Relaxed crystal structures

Sc3SnC (Pm-3m), relaxed in PBEsol:
{"group": "Pm-3m", "cell": {"a": 4.481}, "sites": [["Sc", "3c", 0, 0.5, 0.5], ["Sn", "1a", 0, 0, 0], ["C", "1b", 0.5, 0.5, 0.5]]}

ScNiSn (P-62c), relaxed in r2SCAN:
{"group": "P-62c", "cell": {"a": 7.179, "c": 7.077}, "sites": [["Sc", "6h", 0.0064, 0.3992, 0.25], ["Ni", "2b", 0, 0, 0.25], ["Ni", "4f", "1/3", "2/3", 0.5295], ["Sn", "6g", 0.7293, 0, 0]]}

Cu4InSn (F-43m), no spin, relaxed in r2SCAN:
{"group": "F-43m", "cell": {"a": 7.108}, "sites": [["In", "4a", 0, 0, 0], ["Cu", "16e", 0.6252, 0.6252, 0.6252], ["Sn", "4c", 0.25, 0.25, 0.25]]}

NbCu4Sn (F-43m), no spin, relaxed in r2SCAN:
{"group": "F-43m", "cell": {"a": 6.962}, "sites": [["Nb", "4a", 0, 0, 0], ["Cu", "16e", 0.6258, 0.6258, 0.6258], ["Sn", "4c", 0.25, 0.25, 0.25]]}
